Relaxed structures: InZr on amorphous ZrO2

The learned potential PET-MAD made the oxide and the electrode by melting and quenching. DFT then relaxed the atoms toward forces of 0.1 eV/Å.

A periodic stack of oxide and electrode (In25O84Zr66), relaxed in r2SCAN:
175
Lattice="10.5 0 0 0 10.5 0 0 0 25.62" pbc="T T T"
Zr 6.329 8.47 0.054
Zr 7.786 1.724 0.271
Zr 3.955 0.088 0.377
O 6.522 0.07 0.663
Zr 3.642 3.437 0.693
O 7.44 3.725 0.823
O 5.757 6.675 1.1
O 9.779 2.366 1.217
O 10.213 4.932 1.16
Zr 9.639 6.902 1.202
O 4.543 8.829 1.155
O 1.81 2.788 1.302
O 8.008 8.452 1.392
O 2.168 0.076 1.501
O 4.459 1.72 1.699
O 2.016 7.481 1.831
O 3.824 4.933 2.036
O 10.357 10.286 2.044
Zr 3.965 7.148 2.295
Zr 8.755 3.802 2.424
O 7.675 1.639 2.454
O 8.268 5.858 2.451
Zr 8.287 10.067 2.539
Zr 1.065 1.74 2.813
O 10.019 7.664 3.131
Zr 1.306 8.899 3.062
Zr 5.633 1.37 3.426
O 3.393 8.698 3.595
O 6.542 10.005 3.581
O 10.25 3.039 3.713
O 5.726 3.381 3.751
O 2.479 2.907 4.028
Zr 3.858 4.451 4.062
O 5.032 6.333 4.115
O 1.556 0.244 4.167
O 2.516 5.915 4.318
Zr 8.722 6.538 4.325
O 9.092 10.035 4.448
O 8.28 4.403 4.51
O 4.12 0.971 4.865
O 1.206 8.531 5.218
O 6.771 1.451 5.275
O 7.496 7.78 5.277
Zr 3.435 9.593 5.379
O 10.2 5.86 5.485
Zr 7.301 10.007 5.601
Zr 6.7 3.48 5.669
Zr 10.097 3.688 5.7
Zr 5.548 7.119 5.896
O 5.399 9.219 5.864
O 0.546 1.858 5.973
Zr 2.668 2.201 6.024
O 4.412 3.618 5.973
Zr 1.654 6.511 5.953
Zr 0.203 10.325 5.977
O 1.539 4.215 6.429
O 3.495 7.668 6.428
O 6.584 5.426 6.579
O 8.486 2.998 6.702
O 2.355 0.183 6.808
O 8.821 10.389 6.935
Zr 4.787 4.082 8.049
Zr 1.93 4.584 8.514
Zr 3.57 7.205 8.506
Zr 8.033 2.743 8.687
Zr 6.987 5.897 8.683
In 0.472 7.717 8.66
Zr 9.16 10.073 8.91
Zr 2.039 10.206 8.872
In 6.127 8.673 9.121
In 5.691 1.014 9.277
In 9.717 5 9.411
In 0.374 2.001 9.621
Zr 3.26 2.312 10.334
In 6.205 3.856 10.805
In 8.899 7.426 10.83
Zr 3.701 5.226 10.91
Zr 4.022 9.883 11.206
In 2.086 7.582 11.322
Zr 5.856 6.897 11.605
Zr 0.13 9.782 11.559
Zr 7.31 9.723 11.708
In 8.87 1.775 11.787
Zr 1.018 4.408 11.758
Zr 8.514 4.803 12.272
Zr 1.428 1.526 12.728
Zr 5.781 1.631 12.743
In 3.532 3.533 13.243
Zr 0.147 7.162 13.786
In 5.087 9.095 13.794
Zr 3.26 6.5 13.933
In 7.67 7.51 13.976
Zr 6.035 4.845 14.06
Zr 1.956 9.454 14.075
Zr 9.057 10.224 14.227
In 3.704 1.176 14.905
In 1.146 4.35 14.899
In 7.709 2.445 15.043
In 8.963 5.175 15.35
In 0.213 1.644 15.6
In 6.65 10.335 16.113
In 3.906 4.614 16.233
In 5.396 7.355 16.267
In 0.074 9.241 16.472
In 2.313 7.413 16.585
Zr 8.316 7.5 17.204
In 6.933 4.619 17.288
In 3.649 9.978 17.295
Zr 5.183 2.177 17.426
In 2.238 2.369 17.393
O 0.656 3.38 18.801
O 9.525 6.449 18.822
O 2.075 6.666 18.75
O 7.74 8.403 18.937
Zr 0.642 5.301 19.307
O 8.187 1.845 19.357
O 5.177 2.524 19.495
O 2.469 9.333 19.808
Zr 8.123 10.242 19.843
O 10.243 0.377 19.864
Zr 6.958 3.335 20.1
Zr 10.073 2.386 20.208
O 4.659 5.713 20.24
O 6.08 10.3 20.28
Zr 3.981 0.184 20.434
Zr 8.378 7.029 20.437
Zr 3.186 7.152 20.405
Zr 3.716 3.768 20.595
O 2.795 1.884 20.725
O 10.031 4.502 20.821
O 9.471 8.675 20.837
O 2.134 5.184 20.866
O 7.46 5.213 20.926
Zr 0.829 9.546 21.054
O 4.353 8.831 21.539
O 6.74 7.742 21.58
O 8.442 2.735 21.685
O 5.508 3.738 21.683
O 1.679 7.737 21.768
O 7.999 0.099 21.879
O 0.391 1.83 22.044
Zr 5.867 6.012 22.236
O 2.408 10.287 22.215
O 4.824 1 22.29
O 9.137 6.604 22.424
Zr 6.153 9.694 22.414
O 3.858 6.492 22.488
O 3.213 3.534 22.651
Zr 8.976 4.505 22.678
Zr 2.355 1.641 22.962
Zr 9.224 1.163 23.179
O 10.374 9.786 23.152
Zr 2.175 5.427 23.272
Zr 3.133 8.503 23.339
Zr 5.393 2.677 23.441
O 7.055 4.661 23.465
O 0.27 4.809 23.641
Zr 9.255 8.114 23.733
O 7.517 8.995 23.948
O 6.963 1.619 23.986
O 5.894 6.861 24.152
O 4.921 9.425 24.192
O 9.159 2.983 24.278
O 2.209 7.061 24.343
O 0.97 1.606 24.529
O 3.815 1.789 24.662
O 2.43 9.831 24.761
O 5.11 4.036 25.015
O 2.326 4.307 25.002
O 9.145 0.411 25.154
O 8.419 6.567 25.176
Zr 0.396 3.519 25.422
Zr 6.661 5.389 25.436
O 10.382 8.335 25.477
Zr 0.621 10.283 25.611

A periodic stack of oxide and electrode (In25O84Zr66), relaxed in r2SCAN:
175
Lattice="10.5 0 0 0 10.5 0 0 0 25.3641" pbc="T T T"
O 3.784 3.104 0.008
Zr 6.446 6.117 0.048
O 8.541 4.616 0.073
Zr 3.584 8.449 0.171
Zr 8.111 9.353 0.176
O 4.521 10.171 0.154
Zr 1.539 5.622 0.262
Zr 7.687 2.625 0.423
O 0.565 0.732 0.47
Zr 1.917 2.28 0.777
O 4.626 6.585 0.827
O 5.857 1.702 0.919
O 8.392 0.742 1.018
O 6.31 4.304 1.14
O 2.166 7.332 1.295
O 7.841 6.787 1.452
O 6.563 9.138 1.46
O 0.09 6.019 1.707
O 2.42 4.259 1.806
O 3.365 1.293 1.896
Zr 4.684 3.413 1.909
O 9.317 9.033 1.996
Zr 5.238 0.079 2.306
Zr 9.924 0.597 2.308
O 8.639 2.987 2.298
Zr 8.817 5.16 2.266
O 3.978 8.82 2.312
O 0.925 2.097 2.663
Zr 3.961 6.864 2.854
Zr 0.566 7.766 2.914
O 1.044 9.817 2.959
Zr 7.551 8.174 3.074
O 5.939 6.997 3.224
O 5.398 2.132 3.268
O 4.565 4.718 3.608
Zr 2.347 0.825 3.665
O 2.077 6.397 3.708
O 9.291 7.075 3.747
O 6.81 10.039 3.697
Zr 1.668 4.258 3.815
O 10.197 4.392 3.767
O 7.577 4.811 3.976
O 4.102 0.025 4.262
O 9.282 0.978 4.258
O 2.874 2.746 4.373
Zr 8.648 3.057 4.437
Zr 5.052 2.974 5.101
Zr 6.061 6.115 5.112
O 4.17 6.955 5.106
O 0.708 7.9 5.122
O 6.999 2.057 5.216
O 7.383 7.708 5.251
O 1.766 0.313 5.549
Zr 7.347 0.015 5.565
O 10.208 2.789 5.849
O 1.684 4.969 5.835
Zr 9.336 7.473 5.922
Zr 2.291 6.983 5.973
O 9.142 9.54 6.024
Zr 10.468 0.78 6.224
O 6.023 4.436 6.238
Zr 3.836 10.449 6.342
O 4.356 1.853 6.515
O 5.772 9.845 6.515
O 8.907 5.396 6.631
Zr 0.197 4.401 7.132
O 2.915 8.673 7.06
Zr 7.327 4.931 8.028
In 7.894 1.706 8.073
In 2.194 1.717 8.511
In 5.343 7.147 8.475
In 0.706 6.83 8.811
In 6.003 10.223 8.875
In 10.275 10.333 8.997
In 4.42 4.274 9.083
Zr 2.828 9.223 9.081
In 8.183 7.804 9.696
In 9.681 2.85 9.805
Zr 1.721 4.156 10.037
In 6.757 2.98 10.501
Zr 4.241 1.267 10.864
Zr 3.034 6.618 10.905
In 6.318 5.944 11.038
Zr 0.119 8.517 11.231
Zr 8.285 0.184 11.274
Zr 9.65 5.432 11.448
Zr 5.575 8.859 11.382
Zr 1.148 1.286 11.502
Zr 4.135 3.856 12.205
In 2.776 9.33 12.204
Zr 8.149 7.63 13.037
In 9.176 2.445 13.148
In 1.328 3.924 13.056
Zr 6.158 1.524 13.191
In 7.155 4.577 13.447
Zr 4.574 6.614 13.521
Zr 1.099 6.896 13.494
Zr 0.234 10.145 13.76
Zr 3.131 1.379 13.95
In 5.614 9.106 14.466
Zr 9.765 5.061 14.896
In 8.174 0.14 14.986
In 2.663 8.93 15.077
In 4.918 3.854 15.308
In 0.427 2.275 15.769
In 2.275 4.782 15.786
In 9.526 7.962 15.758
In 7.182 6.048 15.976
In 5.322 1.027 16.058
Zr 7.785 2.904 16.292
Zr 4.519 6.852 16.772
Zr 1.507 7.288 17.206
Zr 0.501 10.15 17.178
Zr 7.059 8.895 17.284
In 3.462 9.773 17.62
O 7.607 2.742 18.383
O 7.767 10.46 18.59
Zr 6.151 1.23 18.761
O 4.768 6.369 18.781
O 1.046 7.071 19.184
O 2.324 4.711 19.348
O 7.288 8.054 19.287
O 0.19 10.17 19.31
O 4.649 2.527 19.499
Zr 4.214 4.537 19.456
Zr 5.145 8.289 19.681
O 9.185 5.287 19.822
O 0.033 3.178 19.869
Zr 8.475 3.334 20.113
O 5.267 10.326 20.079
Zr 8.763 9.726 20.158
Zr 0.688 5.225 20.305
Zr 1.58 8.683 20.391
O 6.711 4.758 20.475
O 2.468 0.141 20.671
Zr 0.773 1.426 20.719
Zr 7.801 6.557 20.741
O 9.102 1.261 20.855
O 9.442 7.897 20.853
O 3.47 8.058 20.9
Zr 4.096 1.24 21.147
O 6.561 2.04 21.205
O 2.426 2.612 21.15
O 4.239 5.065 21.446
O 6.067 7.547 21.519
O 1.403 6.926 21.799
O 7.653 9.868 21.845
O 0.501 9.53 22.012
O 8.292 3.572 22.193
O 0.663 4.387 22.232
Zr 5.985 3.911 22.29
Zr 3.483 6.647 22.452
O 8.782 6.167 22.561
Zr 7.889 1.379 22.687
O 0.626 1.666 22.697
O 4.277 2.732 22.729
O 4.777 0.134 22.779
Zr 10.209 7.642 22.891
Zr 6.093 9.029 23.004
Zr 2.226 3.267 23.094
O 6.12 5.321 23.625
Zr 9.574 4.371 23.655
O 4.474 7.829 23.741
O 6.499 2.555 23.892
O 2.742 5.379 23.867
Zr 0.92 10.484 23.938
O 7.076 0.047 24.173
O 2.544 1.363 24.245
O 9.012 2.298 24.229
O 0.128 6.221 24.32
O 2.046 8.876 24.295
O 9.745 9.146 24.254
O 7.109 7.905 24.393
Zr 4.766 1.444 24.488
O 0.913 3.671 24.867

A periodic stack of oxide and electrode (In25O84Zr66), relaxed in r2SCAN:
175
Lattice="10.5 0 0 0 10.5 0 0 0 25.8537" pbc="T T T"
O 4.555 2.515 0.02
Zr 3.815 7.336 0.249
Zr 8.711 9.018 0.154
Zr 6.915 5.65 0.263
O 2.567 0.546 0.447
O 4.868 9.15 0.49
Zr 9.824 4.031 0.569
O 8.467 2.361 0.68
O 1.088 2.771 0.67
O 2.046 8.336 0.887
O 7.343 7.735 1.029
O 0.002 0.002 1.099
Zr 6.404 2.219 1.213
O 5.221 6.369 1.366
O 9.827 7.865 1.392
O 0.773 5.079 1.461
O 3.214 4.008 1.736
O 6.248 4.162 1.657
O 7.855 10.206 1.726
O 8.417 5.294 1.883
O 5.146 0.894 2.062
Zr 1.009 6.914 2.112
Zr 1.963 9.984 2.087
Zr 5.968 9.418 2.233
Zr 9.372 1.181 2.476
O 3.062 6.708 2.568
O 9.828 3.19 2.682
Zr 1.603 3.245 2.79
Zr 4.546 5.083 2.778
Zr 8.358 7.192 2.878
O 7.46 2.033 3.139
O 3.803 9.5 3.132
O 1.136 1.205 3.183
Zr 7.833 4.063 3.51
O 6.305 7.856 3.462
O 10.214 6.635 3.615
O 1.34 8.631 3.627
O 3.419 2.737 4.014
O 5.843 4.053 4.052
O 1.243 4.489 4.243
O 6.221 10.344 4.25
Zr 4.278 0.889 4.282
O 9.39 0.84 4.446
O 7.761 5.861 4.424
Zr 3.309 7.674 4.477
O 8.633 8.491 4.469
O 4.083 5.763 4.672
Zr 10.468 7.945 5.24
O 2.686 0.339 5.31
Zr 7.521 1.341 5.346
Zr 6.706 8.618 5.389
Zr 0.769 0.917 5.561
O 5.467 1.903 5.64
O 8.24 3.379 5.604
Zr 4.571 3.837 5.705
O 1.819 7.009 5.698
O 4.664 8.471 5.743
Zr 1.045 5.062 6.089
O 9.829 6.277 6.26
O 0.025 9.683 6.321
O 0.653 2.853 6.421
Zr 7.89 5.407 6.486
O 7.639 10.118 6.5
O 2.829 4.302 6.774
O 5.905 4.778 6.779
O 7.141 7.324 6.914
Zr 9.374 2.846 7.574
Zr 9.175 10.361 7.87
In 4.431 8.818 7.993
Zr 2.076 2.94 8.22
In 4.817 5.051 8.747
In 2.14 10.445 8.711
In 4.619 1.732 8.78
Zr 7.247 7.81 8.91
In 10.199 7.803 9.363
In 7.723 4.816 9.475
In 0.196 4.941 9.619
In 7.474 1.727 9.676
Zr 2.583 7.284 9.738
In 0.078 1.689 10.24
Zr 5.467 10.009 10.516
In 2.793 4.401 10.843
Zr 5.491 6.43 11.15
In 8.478 9.761 11.112
Zr 5.551 3.284 11.36
Zr 0.983 9.496 11.459
Zr 2.947 1.42 11.63
Zr 8.585 6.576 11.744
Zr 8.733 3.527 12.05
In 3.632 8.514 12.306
Zr 1.105 6.543 12.357
Zr 6.628 1.107 13.06
Zr 6.605 8.515 13.128
Zr 10.002 0.996 13.282
In 1.308 3.393 13.369
Zr 3.654 5.589 13.601
Zr 6.566 4.97 13.833
Zr 9.68 8.524 13.81
In 4.158 2.531 14.211
Zr 2.141 10.305 14.239
Zr 9.909 5.291 14.741
In 8.237 2.735 14.954
In 4.491 8.273 15.247
In 1.587 7.504 15.31
In 7.449 7.229 15.717
In 7.894 10.192 15.661
In 0.381 2.357 16.242
In 2.135 4.662 16.245
In 4.955 5.165 16.447
In 5.829 2.093 16.672
In 3.148 0.908 16.778
Zr 7.784 4.669 17.062
Zr 0.213 10.023 17.075
In 9.95 6.98 17.297
Zr 8.41 1.602 17.876
O 7.867 5.226 19.046
O 0.337 9.913 19.082
O 2.165 7.714 19.159
O 4.563 9.325 19.156
O 0.557 4.473 19.276
Zr 5.892 5.402 19.556
O 3.86 5.639 19.593
O 7.909 0.309 19.687
Zr 3.667 0.606 19.745
O 3.469 2.573 19.725
Zr 2.457 4.198 19.732
O 5.979 7.34 19.814
O 8.744 2.66 19.851
Zr 6.381 9.405 20.132
Zr 9.435 4.798 20.225
Zr 0.557 8.102 20.166
Zr 3.798 7.652 20.26
Zr 9.995 0.815 20.39
O 5.541 0.795 20.611
O 2.452 10.105 20.927
Zr 7.081 2.056 21.004
O 6.286 4.015 20.981
O 0.728 2.159 21.183
O 9.943 6.602 21.189
O 10.165 9.506 21.465
O 2.211 4.535 21.699
O 4.81 8.823 21.745
O 2.242 7.542 21.805
O 7.396 8.764 21.77
O 4.748 6.18 22.148
O 9.403 4.206 22.205
O 8.527 1.082 22.272
Zr 0.778 3.397 22.751
Zr 2.77 9.448 22.824
O 6.541 2.522 22.913
O 7.385 6.123 22.866
Zr 8.836 9.548 22.973
Zr 5.917 4.536 23.103
Zr 6.002 7.756 23.118
Zr 2.894 5.984 23.209
Zr 9.471 6.126 23.314
O 4.103 0.187 23.617
O 4.021 4.247 23.746
O 0.863 5.342 23.669
O 1.236 10.22 23.834
O 1.977 2.453 24.128
O 3.59 7.889 24.058
O 9.672 8.027 24.072
Zr 7.962 2.032 24.303
O 7.255 8.867 24.35
O 9.945 2.772 24.458
O 9.151 0.235 24.719
O 5.633 6.407 24.73
O 6.927 3.922 24.901
Zr 0.701 1.046 25.191
O 8.959 5.5 25.236
O 6.531 1.015 25.371
O 2.839 5.724 25.376
Zr 4.474 0.493 25.455
Zr 2.972 3.636 25.521
